Relaxed point defects in CdBeSe2 (I-42d)

Each is one defect in a periodic cell, named by the atoms that it adds and removes. Nearby atoms may have rearranged, and its site needn't be the most stable one. Unless it was free, the lattice is the bulk crystal's, which may come from another functional.

One Se vacancy (Be12Cd12Se23, charge +2), relaxed in r2SCAN:
47
Lattice="2.8658 -8.5974 -5.4013 2.8658 8.5974 -5.4013 8.5974 -2.8658 5.4013" pbc="T T T"
Cd 5.749 -2.891 -8.169
Cd 5.414 3.141 -7.774
Be 8.865 -0.388 -7.731
Se 4.325 1.051 -6.766
Se 4.272 -4.626 -6.75
Se 7.149 -1.156 -6.725
Be 6.012 -5.355 -5.755
Cd 2.884 -2.799 -5.412
Be 5.758 0.005 -5.37
Be 11.463 -0.004 -5.371
Cd 8.595 2.859 -5.356
Be 5.723 5.728 -5.373
Cd 8.624 -2.922 -5.33
Se 4.643 -1.416 -4.053
Se 4.649 4.271 -4.081
Se 6.789 -4.362 -4.013
Se 12.507 -4.349 -4.014
Se 10.382 -1.431 -4.047
Se 6.846 1.422 -4.05
Cd 8.649 -5.764 -2.726
Be 11.434 -2.864 -2.707
Be 5.718 -2.836 -2.726
Cd 2.863 0.031 -2.744
Cd 8.611 0 -2.684
Be 5.771 2.864 -2.729
Se 10.008 -3.957 -1.368
Se 1.471 -1.757 -1.368
Se 7.152 -1.773 -1.37
Se 4.326 1.773 -1.381
Se 10.052 1.779 -1.356
Se 7.178 3.974 -1.365
Se 10.034 -9.657 -1.349
Se 7.178 -7.493 -1.328
Se 4.333 -3.936 -1.321
Cd 11.138 5.471 -0.306
Be 8.573 -2.872 -0.028
Cd 5.777 0.011 -0.012
Cd 11.436 -0.031 -0.001
Be 8.585 2.833 -0.023
Se 9.679 -7.1 1.296
Se 7.486 -4.275 1.349
Se 3.918 -1.352 1.32
Se 9.676 -1.45 1.33
Se 7.519 1.407 1.336
Be 8.579 -5.71 2.677
Cd 5.7 -2.832 2.655
Be 8.618 -0.026 2.661

One Se vacancy (Be12Cd12Se23, charge -2), relaxed in r2SCAN:
47
Lattice="2.8658 -8.5974 -5.4013 2.8658 8.5974 -5.4013 8.5974 -2.8658 5.4013" pbc="T T T"
Cd 6.607 0.038 -9.861
Cd 5.695 -2.731 -8.306
Be 8.408 -0.288 -8.114
Se 4.262 -4.442 -6.923
Se 4.437 1.113 -6.909
Se 7.13 -1.265 -6.595
Cd 2.951 2.765 -5.538
Be 5.513 -5.449 -5.398
Be 5.642 -0.016 -5.422
Cd 8.518 2.854 -5.436
Cd 8.69 -2.927 -5.284
Se 12.52 -4.182 -4.207
Se 4.602 4.269 -4.081
Se 6.805 -4.25 -4.018
Se 4.551 -1.406 -4.012
Se 10.379 -1.378 -4.028
Se 6.748 1.417 -4.018
Cd 3.706 -5.787 -3.705
Cd 8.524 -5.763 -2.657
Be 5.667 -2.855 -2.651
Be 11.517 -2.861 -2.714
Cd 8.564 0.008 -2.697
Be 11.482 2.839 -2.706
Be 5.631 2.86 -2.665
Cd 2.749 0.004 -2.639
Se 4.225 -4.055 -1.452
Se 7.015 -7.578 -1.439
Se 9.984 -3.927 -1.381
Se 7.145 3.941 -1.384
Se 1.376 -1.752 -1.273
Se 7.096 -1.73 -1.315
Se 10.021 1.75 -1.335
Se 10.148 -9.702 -1.219
Se 4.113 1.833 -1.244
Be 8.615 -8.56 -0.053
Be 2.858 -2.933 -0.081
Cd 11.374 -5.716 0.024
Be 8.559 -2.861 0.004
Cd 5.607 0.034 0.036
Be 8.575 2.877 0.003
Se 7.479 -4.333 1.334
Se 9.672 -1.397 1.312
Se 7.433 1.439 1.342
Se 9.695 -7.21 1.377
Se 3.975 -1.562 1.383
Be 8.525 0.008 2.714
Cd 5.861 -2.826 2.824

One Se vacancy (Be12Cd12Se23, charge +1, atomic moments summing to 0.4 μB), relaxed in r2SCAN:
47
Lattice="2.8658 -8.5974 -5.4013 2.8658 8.5974 -5.4013 8.5974 -2.8658 5.4013" pbc="T T T"
Cd 5.714 -2.87 -8.201
Be 8.842 -0.394 -7.781
Se 4.26 -4.605 -6.761
Se 4.321 1.064 -6.774
Se 7.139 -1.164 -6.73
Be 5.975 -5.374 -5.743
Be 5.68 5.702 -5.455
Be 5.72 0.001 -5.38
Cd 8.532 2.909 -5.407
Cd 8.632 -2.907 -5.33
Cd 2.921 -8.349 -5.136
Se 12.548 -4.27 -4.068
Se 6.833 1.416 -4.05
Se 4.643 4.28 -4.073
Se 6.783 -4.351 -4.028
Se 4.613 -1.419 -4.041
Se 10.384 -1.422 -4.039
Cd 2.909 -5.954 -2.958
Cd 8.623 -5.772 -2.718
Be 5.658 -2.878 -2.703
Be 11.448 -2.89 -2.69
Cd 2.796 -0.015 -2.711
Cd 8.597 -0.01 -2.681
Be 5.752 2.861 -2.731
Be 11.454 2.914 -2.651
Se 4.195 -4.048 -1.469
Se 9.986 -3.965 -1.367
Se 7.116 -1.788 -1.368
Se 4.295 1.762 -1.386
Se 7.166 3.974 -1.368
Se 10.037 -9.654 -1.329
Se 7.138 -7.494 -1.339
Se 10.031 1.778 -1.348
Se 1.359 -1.649 -1.229
Be 8.604 -8.552 0.028
Cd 11.425 -5.689 0.028
Be 8.559 -2.869 -0.019
Cd 5.76 0.016 0.008
Cd 11.48 -0.014 -0.044
Be 8.609 2.882 -0.028
Se 7.49 -4.312 1.332
Se 3.946 -1.43 1.32
Se 9.679 -1.429 1.312
Se 7.525 1.438 1.332
Se 9.701 -7.138 1.386
Cd 5.778 -2.859 2.712
Be 8.593 -0.022 2.668

One Be vacancy (Be11Cd12Se24, charge -2), relaxed in r2SCAN:
47
Lattice="2.8658 -8.5974 -5.4013 2.8658 8.5974 -5.4013 8.5974 -2.8658 5.4013" pbc="T T T"
Cd 5.736 -0.008 -10.775
Cd 5.791 -2.79 -8.077
Be 8.618 -0.076 -8.142
Cd 5.667 2.773 -8.051
Se 4.308 -4.604 -6.772
Se 7.186 -1.021 -6.815
Se 4.246 1.043 -6.771
Cd 8.511 -2.78 -5.485
Cd 2.904 2.815 -5.471
Be 5.727 -5.726 -5.419
Be 11.435 0.013 -5.41
Be 5.735 5.684 -5.415
Cd 2.917 -2.837 -5.312
Cd 8.551 2.787 -5.3
Se 4.652 -7.163 -4.069
Se 6.827 -4.299 -4.063
Se 10.302 -1.404 -4.085
Se 4.629 4.293 -4.052
Se 12.531 -4.278 -4.041
Se 4.685 -1.482 -4.024
Se 6.774 1.447 -4.012
Cd 2.949 -0.055 -2.753
Cd 8.594 -5.708 -2.698
Be 5.648 -2.908 -2.691
Be 11.424 -2.773 -2.713
Cd 8.533 0.061 -2.731
Be 5.805 2.884 -2.7
Be 11.466 2.856 -2.689
Se 7.17 -7.491 -1.377
Se 7.181 -1.808 -1.359
Se 4.301 1.791 -1.361
Se 10.035 -9.687 -1.344
Se 4.289 -4.049 -1.326
Se 10.036 -3.972 -1.343
Se 1.441 -1.768 -1.347
Se 10.033 1.779 -1.329
Se 7.168 4.01 -1.304
Cd 5.766 0.008 -0.069
Be 8.611 -2.875 0.002
Be 8.607 2.887 0.005
Se 9.687 -7.167 1.347
Se 4.015 -1.447 1.283
Se 7.506 1.433 1.346
Se 7.508 -4.311 1.353
Se 9.71 -1.444 1.369
Cd 5.739 -2.867 2.703
Be 8.618 0.001 2.7

One interstitial Se atom (Be12Cd12Se25, charge -2), loosely relaxed in r2SCAN:
49
Lattice="2.8658 -8.5974 -5.4013 2.8658 8.5974 -5.4013 8.5974 -2.8658 5.4013" pbc="T T T"
Cd 6.114 -2.498 -8.276
Be 8.763 -0.143 -8.079
Se 4.369 1.21 -6.851
Se 7.324 -1.035 -6.605
Se 3.728 -5.05 -5.757
Be 5.718 0.093 -5.455
Cd 8.702 -2.968 -5.42
Be 11.428 -0.005 -5.391
Cd 2.898 2.869 -5.397
Be 5.705 -5.795 -5.276
Se 4.888 4.421 -4.275
Se 6.843 -4.281 -4.086
Se 12.59 -4.126 -4.074
Se 4.628 -1.342 -4.128
Se 6.792 1.473 -4.064
Se 10.313 -1.388 -4.025
Se 4.806 -7.402 -3.943
Se 1.817 4.044 -3.215
Cd 2.917 -5.649 -3.098
Be 5.738 -2.816 -2.821
Cd 2.781 0.079 -2.82
Be 5.724 3.037 -2.784
Cd 8.575 -5.715 -2.73
Be 11.487 -2.777 -2.711
Cd 8.559 0.061 -2.681
Be 11.328 2.901 -2.714
Cd 8.479 5.608 -2.699
Se 4.319 -3.946 -1.569
Se 4.159 1.909 -1.488
Se 9.873 -9.801 -1.392
Se 7.198 -7.507 -1.368
Se 9.988 -3.911 -1.437
Se 1.427 -1.735 -1.446
Se 7.096 -1.739 -1.421
Se 7.125 3.873 -1.351
Se 9.994 1.794 -1.335
Be 3.009 -2.798 -0.188
Cd 5.645 0.157 -0.18
Cd 5.621 -5.764 -0.137
Be 8.446 -2.966 -0.079
Cd 0.062 0.09 -0.075
Cd 11.376 -5.586 -0.012
Be 9.258 2.348 0.725
Se 9.495 -1.62 1.225
Se 4.087 -1.436 1.229
Se 9.497 -7.058 1.341
Se 7.347 -4.365 1.262
Se 7.358 1.355 1.384
Be 8.583 -0.01 2.773

One interstitial Se atom (Be12Cd12Se25, charge -1, atomic moments summing to 0.7 μB), loosely relaxed in r2SCAN:
49
Lattice="2.8658 -8.5974 -5.4013 2.8658 8.5974 -5.4013 8.5974 -2.8658 5.4013" pbc="T T T"
Cd 6.153 -2.381 -8.401
Se 4.341 1.135 -6.798
Se 7.318 -1.011 -6.623
Se 3.788 -4.971 -6.028
Cd 8.698 -2.954 -5.452
Cd 8.512 2.834 -5.477
Be 11.434 -0.024 -5.416
Be 5.735 0.062 -5.421
Cd 2.9 2.832 -5.403
Be 5.703 -5.765 -5.308
Se 4.857 4.396 -4.286
Se 6.835 -4.272 -4.104
Se 12.565 -4.116 -4.112
Se 4.634 -1.358 -4.093
Se 4.701 -7.289 -3.973
Se 10.314 -1.388 -4.031
Se 6.792 1.464 -4.04
Se 1.881 4.082 -3.117
Cd 2.872 -5.694 -2.866
Be 5.747 -2.832 -2.806
Cd 2.798 0.083 -2.799
Be 5.712 3.023 -2.77
Be 5.841 -8.641 -2.678
Cd 8.572 -5.709 -2.749
Be 11.467 -2.794 -2.715
Cd 8.568 0.055 -2.662
Be 11.386 2.863 -2.685
Cd 8.447 5.601 -2.744
Se 4.342 -3.947 -1.515
Se 4.169 1.896 -1.468
Se 9.86 -9.813 -1.438
Se 7.203 -7.477 -1.367
Se 9.99 -3.933 -1.433
Se 7.11 -1.76 -1.409
Se 1.44 -1.738 -1.439
Se 7.127 3.876 -1.368
Se 10.024 1.769 -1.286
Be 2.998 -2.789 -0.175
Cd 5.646 0.115 -0.196
Be 8.466 -2.977 -0.076
Cd 11.36 -5.566 0.059
Be 9.251 2.357 0.763
Se 9.528 -1.596 1.208
Se 4.026 -1.388 1.247
Se 7.4 -4.38 1.299
Se 9.582 -7.134 1.359
Se 7.361 1.354 1.354
Be 8.486 -0.094 2.643
Cd 8.634 -2.778 5.276

One interstitial Cd atom (Be12Cd13Se24, charge +2), loosely relaxed in r2SCAN:
49
Lattice="2.8658 -8.5974 -5.4013 2.8658 8.5974 -5.4013 8.5974 -2.8658 5.4013" pbc="T T T"
Cd 5.934 -2.623 -7.823
Se 4.478 0.951 -6.912
Se 4.271 -4.598 -6.72
Se 7.348 -0.986 -6.591
Cd 3.056 2.609 -5.693
Be 5.763 -5.756 -5.397
Be 11.454 0.008 -5.38
Be 5.692 5.739 -5.419
Cd 8.653 -2.905 -5.292
Be 5.776 -0.001 -5.341
Se 4.662 -7.168 -4.067
Se 12.563 -4.353 -4.084
Se 6.793 -4.287 -4.053
Se 4.515 4.296 -4.072
Se 4.64 -1.424 -4.048
Se 10.404 -1.434 -4.011
Se 6.807 1.482 -4.038
Cd 2.941 -5.679 -2.756
Cd 8.528 -0.054 -2.751
Be 5.795 -8.545 -2.706
Be 5.698 -2.871 -2.692
Be 11.456 -2.907 -2.713
Cd 2.881 0 -2.689
Be 5.669 2.861 -2.707
Cd 8.544 -5.653 -2.638
Se 1.431 -1.764 -1.37
Se 7.146 -1.788 -1.356
Se 9.997 1.738 -1.397
Se 4.286 1.775 -1.351
Se 7.107 4.008 -1.419
Se 9.991 -9.739 -1.295
Se 7.202 -7.473 -1.335
Se 4.286 -3.954 -1.318
Se 10.037 -3.929 -1.344
Cd 5.645 -0.079 -0.056
Be 8.452 2.909 -0.115
Cd 5.739 -5.722 0.005
Be 8.569 -2.869 -0.03
Cd 0.045 -0.008 -0.004
Cd 11.411 -5.672 0.06
Se 9.693 -1.408 1.34
Se 7.378 1.424 1.337
Cd 10.158 1.427 1.345
Se 9.693 -7.169 1.366
Se 7.52 -4.289 1.35
Se 3.912 -1.454 1.365
Be 8.629 -5.707 2.679
Cd 5.733 -2.853 2.65
Be 8.459 -0.072 2.773

Cd in place of one Se atom (Be12Cd13Se23, charge +2), relaxed in r2SCAN:
48
Lattice="2.8658 -8.5974 -5.4013 2.8658 8.5974 -5.4013 8.5974 -2.8658 5.4013" pbc="T T T"
Cd 5.741 -2.867 -8.189
Cd 5.544 2.958 -7.961
Be 8.84 -0.403 -7.73
Se 4.255 -4.596 -6.786
Se 7.137 -1.173 -6.693
Se 4.298 1.051 -6.738
Be 5.983 -5.336 -5.779
Be 5.732 0.003 -5.358
Be 11.478 0.011 -5.365
Cd 8.568 2.87 -5.352
Be 5.695 5.726 -5.396
Cd 8.651 -2.913 -5.325
Se 4.646 4.28 -4.073
Cd 4.773 -7.147 -4.011
Se 6.777 -4.349 -4.029
Se 12.524 -4.314 -4.034
Se 4.624 -1.422 -4.044
Se 10.387 -1.417 -4.034
Se 6.832 1.418 -4.035
Cd 2.83 0.016 -2.752
Cd 8.64 -5.761 -2.723
Be 11.44 -2.87 -2.698
Be 5.683 -2.847 -2.706
Cd 8.605 -0.002 -2.674
Be 5.761 2.873 -2.728
Se 10.021 -9.647 -1.364
Se 9.993 -3.952 -1.375
Se 7.138 -1.781 -1.375
Se 4.298 1.765 -1.381
Se 10.043 1.779 -1.355
Se 7.172 3.975 -1.368
Se 7.156 -7.493 -1.331
Se 4.285 -3.972 -1.349
Se 1.435 -1.724 -1.33
Cd 11.288 5.662 -0.107
Cd 11.453 -5.663 -0.006
Be 8.562 -2.872 -0.027
Cd 5.781 0.009 -0.018
Cd 11.447 -0.009 -0.007
Be 8.601 2.86 -0.034
Se 9.688 -7.114 1.327
Se 7.491 -4.296 1.34
Se 3.931 -1.384 1.327
Se 9.67 -1.438 1.313
Se 7.518 1.43 1.323
Be 8.6 -0.022 2.646
Be 8.578 -5.704 2.71
Cd 5.742 -2.86 2.68

Cd in place of one Se atom (Be12Cd13Se23, charge +4), loosely relaxed in r2SCAN:
48
Lattice="2.8658 -8.5974 -5.4013 2.8658 8.5974 -5.4013 8.5974 -2.8658 5.4013" pbc="T T T"
Cd 5.744 -2.896 -8.121
Cd 5.401 3.145 -7.742
Be 8.891 -0.392 -7.595
Se 4.328 1.052 -6.759
Se 4.276 -4.653 -6.715
Se 7.139 -1.153 -6.705
Be 6.048 -5.274 -5.739
Be 5.758 0.02 -5.379
Cd 8.547 2.865 -5.361
Cd 8.594 -2.888 -5.258
Be 11.451 0.023 -5.31
Be 5.733 5.706 -5.344
Se 4.692 -1.471 -4.105
Se 4.624 4.281 -4.083
Se 6.787 -4.374 -3.963
Se 10.394 -1.43 -4.02
Se 6.843 1.407 -4.018
Se 12.471 -4.394 -3.944
Cd 2.903 0.022 -3.088
Be 5.917 2.997 -2.867
Be 11.291 2.863 -2.803
Cd 8.648 -5.748 -2.67
Be 5.708 -2.85 -2.703
Be 11.422 -2.86 -2.672
Cd 8.641 0.002 -2.673
Cd 8.663 5.708 -2.585
Se 7.173 -1.795 -1.4
Se 10.036 -9.613 -1.303
Se 7.183 -7.467 -1.27
Se 4.309 -3.912 -1.301
Se 10.008 -3.947 -1.335
Se 1.481 -1.668 -1.33
Se 4.325 1.754 -1.346
Se 10.04 1.811 -1.333
Se 7.137 3.986 -1.322
Cd 10.979 5.473 -0.227
Cd 11.46 -5.686 -0.02
Be 8.566 -2.871 -0.036
Cd 5.948 -0.029 0.015
Cd 11.432 -0.033 -0.042
Cd 2.573 0.362 -0.043
Be 8.571 2.831 0.002
Se 9.671 -7.067 1.35
Se 7.439 -4.25 1.335
Se 9.639 -1.413 1.305
Se 3.958 -1.362 1.416
Se 7.531 1.438 1.398
Be 8.631 -0.015 2.686

Cd in place of one Se atom (Be12Cd13Se23, charge -2), loosely relaxed in r2SCAN:
48
Lattice="2.8658 -8.5974 -5.4013 2.8658 8.5974 -5.4013 8.5974 -2.8658 5.4013" pbc="T T T"
Cd 5.762 -2.801 -8.231
Cd 6.322 1.866 -8.113
Be 8.501 0.136 -7.759
Se 4.337 -4.54 -6.824
Se 4.248 0.975 -6.677
Se 7.139 -1.195 -6.621
Be 6.012 -5.597 -5.732
Cd 8.701 -2.918 -5.352
Cd 2.898 2.841 -5.416
Be 5.632 -0.106 -5.286
Cd 2.885 -2.906 -5.218
Cd 14.197 -2.662 -5.195
Cd 5.18 -7.45 -4.609
Se 6.929 1.404 -4.162
Se 12.439 -4.368 -4.074
Se 6.834 -4.249 -4.095
Se 4.683 4.312 -4.145
Se 10.428 -1.465 -4.011
Se 4.5 -1.339 -3.841
Be 5.949 2.946 -2.912
Be 11.495 2.721 -2.767
Cd 8.521 -5.749 -2.722
Be 5.652 -2.865 -2.711
Cd 8.578 -0.076 -2.715
Be 11.429 -2.971 -2.649
Cd 2.504 0.315 -2.11
Se 4.59 1.939 -1.604
Se 9.984 -9.599 -1.473
Se 4.212 -4.069 -1.498
Se 7.282 4.071 -1.491
Se 1.269 -1.877 -1.351
Se 9.993 1.695 -1.384
Se 9.998 -4.045 -1.302
Se 7.128 -1.801 -1.323
Se 7.236 -7.506 -1.214
Be 2.819 -2.903 -0.174
Cd 5.746 -5.638 -0.1
Cd 5.639 0.037 -0.066
Be 8.565 2.858 -0.087
Be 8.593 -2.897 0.013
Be 8.713 -8.582 0.068
Se 7.51 -4.326 1.346
Se 9.668 -1.397 1.346
Se 3.779 -1.344 1.278
Se 7.429 1.464 1.27
Se 9.83 -7.333 1.487
Cd 5.753 -2.711 2.546
Be 8.585 0.087 2.637

Cd in place of one Se atom (Be12Cd13Se23, charge -4), loosely relaxed in r2SCAN:
48
Lattice="2.8658 -8.5974 -5.4013 2.8658 8.5974 -5.4013 8.5974 -2.8658 5.4013" pbc="T T T"
Cd 5.934 -0.166 -10.266
Cd 5.831 -2.762 -8.314
Be 8.711 -0.245 -8.148
Se 4.259 -4.386 -6.959
Se 4.331 1.024 -6.784
Se 7.23 -1.196 -6.712
Be 5.803 -5.518 -5.789
Cd 8.726 -2.906 -5.376
Be 5.724 -0.102 -5.397
Cd 2.889 2.696 -5.364
Cd 2.943 -2.787 -5.24
Cd 5.069 -7.153 -4.22
Se 6.948 1.408 -4.17
Se 4.678 4.259 -4.232
Se 12.37 -4.377 -4.1
Se 6.863 -4.217 -4.125
Se 10.4 -1.422 -3.985
Se 4.617 -1.307 -3.924
Cd 3.087 -5.913 -3.059
Be 5.893 2.931 -2.923
Cd 8.513 -5.704 -2.661
Be 11.438 -2.919 -2.664
Be 5.777 -2.776 -2.727
Be 11.503 2.744 -2.711
Cd 8.505 -0.089 -2.613
Se 4.419 1.983 -1.711
Se 4.37 -4.012 -1.462
Se 1.5 -1.95 -1.496
Cd 1.957 0.744 -1.547
Se 7.26 3.965 -1.454
Se 10.105 -9.673 -1.303
Se 7.228 -7.627 -1.306
Se 9.999 -3.969 -1.301
Se 10.026 1.668 -1.327
Se 7.054 -1.715 -1.219
Cd 5.79 -5.746 -0.153
Be 2.927 -2.959 -0.174
Be 8.501 2.769 -0.063
Be 8.667 -8.629 0.018
Be 8.536 -2.838 -0.013
Cd 4.771 0.618 0.551
Se 9.714 -7.213 1.334
Se 7.562 -4.398 1.311
Se 7.298 1.411 1.252
Se 4.031 -1.803 1.408
Se 9.605 -1.406 1.386
Be 8.469 0.096 2.62
Cd 5.982 -2.882 2.738

Cd in place of one Se atom (Be12Cd13Se23, charge +3, atomic moments summing to 0.5 μB), relaxed in r2SCAN:
48
Lattice="2.8658 -8.5974 -5.4013 2.8658 8.5974 -5.4013 8.5974 -2.8658 5.4013" pbc="T T T"
Cd 5.749 -2.885 -8.17
Cd 5.449 3.092 -7.818
Be 8.877 -0.403 -7.66
Se 4.276 -4.625 -6.769
Se 4.327 1.045 -6.766
Se 7.144 -1.167 -6.711
Be 6 -5.327 -5.743
Be 5.752 0.007 -5.375
Cd 8.56 2.864 -5.351
Be 5.718 5.71 -5.381
Cd 8.617 -2.907 -5.295
Be 11.452 0.025 -5.345
Cd 5.237 -7.909 -4.983
Se 4.666 -1.452 -4.083
Se 4.641 4.269 -4.081
Se 6.79 -4.372 -4.001
Se 12.487 -4.366 -3.994
Se 10.391 -1.427 -4.038
Se 6.836 1.406 -4.025
Cd 2.871 -0.014 -2.889
Be 5.818 2.913 -2.779
Cd 8.654 -5.755 -2.702
Be 5.713 -2.854 -2.72
Be 11.431 -2.867 -2.693
Cd 8.636 0.005 -2.682
Cd 8.664 5.695 -2.631
Se 10.012 -9.613 -1.351
Se 10.015 -3.957 -1.357
Se 7.18 -1.8 -1.402
Se 4.31 1.727 -1.361
Se 7.167 -7.475 -1.309
Se 4.313 -3.936 -1.326
Se 1.465 -1.694 -1.321
Se 10.055 1.789 -1.346
Se 7.15 3.972 -1.344
Cd 11.11 5.606 -0.133
Cd 11.471 -5.686 -0.019
Be 8.581 -2.878 -0.033
Cd 5.898 -0.03 -0.018
Cd 11.44 -0.039 -0.025
Be 8.59 2.834 -0.027
Se 9.681 -7.084 1.331
Se 7.482 -4.283 1.334
Se 9.667 -1.442 1.316
Se 3.961 -1.381 1.362
Se 7.532 1.429 1.353
Be 8.541 -5.697 2.682
Be 8.625 -0.022 2.658

Cd in place of one Se atom (Be12Cd13Se23, charge -1, atomic moments summing to 0.5 μB), loosely relaxed in r2SCAN:
48
Lattice="2.8658 -8.5974 -5.4013 2.8658 8.5974 -5.4013 8.5974 -2.8658 5.4013" pbc="T T T"
Cd 5.748 -2.777 -8.231
Be 8.465 0.114 -7.686
Cd 6.57 2.053 -7.722
Se 4.289 -4.527 -6.879
Se 4.293 1.01 -6.727
Se 7.136 -1.232 -6.583
Be 5.862 -5.557 -5.738
Cd 2.918 2.874 -5.481
Cd 2.807 -2.956 -5.287
Cd 8.659 -2.964 -5.289
Be 5.652 -0.091 -5.33
Cd 4.97 -7.404 -4.533
Se 6.782 -4.349 -4.064
Se 12.488 -4.31 -4.12
Se 6.872 1.409 -4.11
Se 4.661 4.334 -4.123
Se 4.565 -1.454 -3.968
Se 10.403 -1.467 -4.013
Be 5.83 2.911 -2.84
Cd 8.554 -5.773 -2.687
Be 5.686 -2.897 -2.682
Be 11.456 -2.934 -2.681
Cd 8.602 -0.032 -2.709
Cd 2.765 0.049 -2.632
Se 9.979 -9.621 -1.47
Se 4.404 1.858 -1.546
Se 7.208 4.029 -1.46
Se 1.37 -1.826 -1.428
Se 7.14 -1.778 -1.353
Se 10.019 1.758 -1.394
Se 4.266 -3.973 -1.347
Se 10.011 -4.015 -1.331
Se 7.231 -7.506 -1.18
Cd 11.383 -11.403 -0.058
Be 2.818 -2.824 -0.082
Cd 5.664 0.027 -0.06
Be 8.572 2.872 -0.083
Cd 5.779 -5.649 0.022
Be 8.59 -2.877 -0.011
Be 8.708 -8.598 0.087
Se 9.689 -1.388 1.287
Se 3.759 -1.226 1.333
Se 7.444 1.457 1.266
Se 7.527 -4.269 1.386
Se 9.837 -7.357 1.507
Be 8.655 -5.852 2.612
Cd 5.673 -2.725 2.576
Be 8.582 0.044 2.619

Cd in place of one Se atom (Be12Cd13Se23, charge -3, atomic moments summing to 0.5 μB), relaxed in r2SCAN:
48
Lattice="2.8658 -8.5974 -5.4013 2.8658 8.5974 -5.4013 8.5974 -2.8658 5.4013" pbc="T T T"
Cd 5.679 0.265 -10.513
Cd 5.833 -2.81 -8.284
Be 8.765 -0.198 -8.033
Se 4.275 -4.46 -6.903
Se 7.204 -1.163 -6.742
Se 4.292 1.01 -6.709
Be 5.921 -5.536 -5.808
Cd 8.702 -2.883 -5.404
Be 5.717 -0.102 -5.357
Be 11.507 -0.005 -5.359
Cd 2.87 2.735 -5.337
Cd 2.953 -2.807 -5.226
Cd 5.102 -7.2 -4.239
Se 4.697 4.244 -4.193
Se 12.501 -4.329 -4.102
Se 6.869 -4.235 -4.128
Se 6.964 1.385 -4.148
Se 10.4 -1.443 -3.989
Se 4.61 -1.322 -3.899
Cd 3.031 -6.091 -2.953
Be 5.933 2.917 -2.909
Cd 8.542 -5.685 -2.653
Be 11.463 -2.935 -2.663
Be 5.751 -2.806 -2.721
Be 11.503 2.708 -2.704
Cd 8.502 -0.128 -2.585
Se 4.45 1.941 -1.72
Cd 2.047 0.637 -1.612
Se 4.3 -4.055 -1.502
Se 9.965 -9.614 -1.436
Se 1.38 -1.955 -1.382
Se 7.272 3.994 -1.449
Se 7.224 -7.57 -1.28
Se 10.03 -3.982 -1.298
Se 10.013 1.652 -1.339
Se 7.042 -1.759 -1.206
Be 2.877 -2.974 -0.178
Cd 5.749 -5.716 -0.132
Be 8.569 2.828 -0.067
Be 8.546 -2.864 -0.018
Cd 4.899 0.617 0.51
Se 7.577 -4.428 1.301
Se 7.365 1.473 1.261
Se 9.766 -7.254 1.372
Se 3.983 -1.716 1.358
Se 9.611 -1.426 1.393
Cd 5.924 -2.905 2.606
Be 8.502 0.095 2.601

Be in place of one Se atom (Be13Cd12Se23, charge +2), relaxed in r2SCAN:
48
Lattice="2.8658 -8.5974 -5.4013 2.8658 8.5974 -5.4013 8.5974 -2.8658 5.4013" pbc="T T T"
Cd 5.735 -3.028 -8.2
Be 5.596 0.015 -8.151
Be 8.876 -0.332 -7.856
Se 7.085 -1.072 -6.823
Se 4.256 -4.624 -6.734
Se 4.299 1.098 -6.715
Be 6.013 -5.365 -5.76
Cd 8.719 -2.964 -5.266
Be 5.701 0.041 -5.292
Cd 3.189 -8.093 -5.184
Se 6.808 -4.312 -4.058
Se 10.4 -1.394 -4.058
Se 6.881 1.443 -4.059
Se 4.718 4.293 -4.106
Se 12.694 -4.167 -3.995
Se 4.628 -1.422 -4.041
Cd 3.101 -5.985 -3.142
Cd 8.627 -5.766 -2.739
Be 5.677 -2.862 -2.7
Be 11.411 -2.87 -2.664
Cd 2.83 0.004 -2.719
Cd 8.611 -0.005 -2.684
Be 5.799 2.868 -2.734
Se 4.204 -4.052 -1.515
Se 10.075 -9.65 -1.377
Se 7.169 -7.486 -1.355
Se 9.991 -3.971 -1.383
Se 7.137 -1.773 -1.376
Se 4.336 1.788 -1.407
Se 10.052 1.827 -1.399
Se 7.223 4.021 -1.397
Se 1.367 -1.594 -1.233
Be 2.844 -2.845 -0.108
Be 8.624 2.872 -0.095
Be 8.668 -8.539 -0.005
Cd 5.698 -5.658 -0.049
Cd 11.414 -5.677 0.044
Be 8.58 -2.855 -0.047
Cd 5.808 0.055 -0.007
Cd 11.422 0.133 0.033
Se 7.523 -4.301 1.294
Se 3.985 -1.406 1.281
Se 9.713 -1.417 1.288
Se 7.58 1.501 1.315
Se 9.746 -7.169 1.411
Be 8.613 -0.008 2.637
Be 8.638 -5.639 2.717
Cd 5.833 -2.822 2.656

Be in place of one Se atom (Be13Cd12Se23, charge +4), loosely relaxed in r2SCAN:
48
Lattice="2.8658 -8.5974 -5.4013 2.8658 8.5974 -5.4013 8.5974 -2.8658 5.4013" pbc="T T T"
Cd 5.841 -3.167 -8.106
Be 5.377 -0.384 -7.825
Be 8.908 -0.31 -7.816
Cd 5.469 3.302 -7.848
Se 7.134 -1.09 -6.777
Se 4.256 -4.673 -6.689
Se 4.372 1.168 -6.742
Be 6.044 -5.367 -5.742
Cd 2.901 -2.75 -5.427
Be 5.801 0.07 -5.254
Cd 8.75 -3.069 -5.193
Se 4.673 -1.383 -4.067
Se 10.412 -1.398 -4.104
Se 4.756 4.264 -4.144
Se 6.797 -4.332 -4.016
Se 6.932 1.466 -4.044
Se 12.752 -4.212 -3.896
Cd 8.668 -5.738 -2.738
Be 5.759 -2.777 -2.731
Be 11.401 -2.776 -2.699
Cd 8.649 -0.019 -2.71
Cd 2.922 0.068 -2.735
Be 5.823 2.863 -2.736
Se 10.033 -9.615 -1.418
Se 7.199 -7.458 -1.365
Se 10.041 -3.915 -1.405
Se 1.507 -1.748 -1.429
Se 7.19 -1.729 -1.383
Se 4.38 1.812 -1.398
Se 10.1 1.81 -1.441
Se 7.25 4.026 -1.426
Se 4.391 -3.876 -1.331
Be 8.509 2.671 -0.256
Be 8.606 -2.834 -0.069
Be 8.625 -8.569 -0.034
Cd 5.781 -5.691 0.004
Be 2.901 -2.804 -0.028
Cd 5.83 0.059 -0.027
Cd 11.334 0.163 0.141
Se 9.681 -7.065 1.232
Se 7.523 -4.226 1.302
Se 9.722 -1.446 1.316
Se 3.929 -1.294 1.265
Se 7.596 1.479 1.32
Be 8.623 -5.648 2.597
Cd 5.739 -2.765 2.551
Be 8.653 -0.017 2.624
Cd 8.354 -3.043 4.944
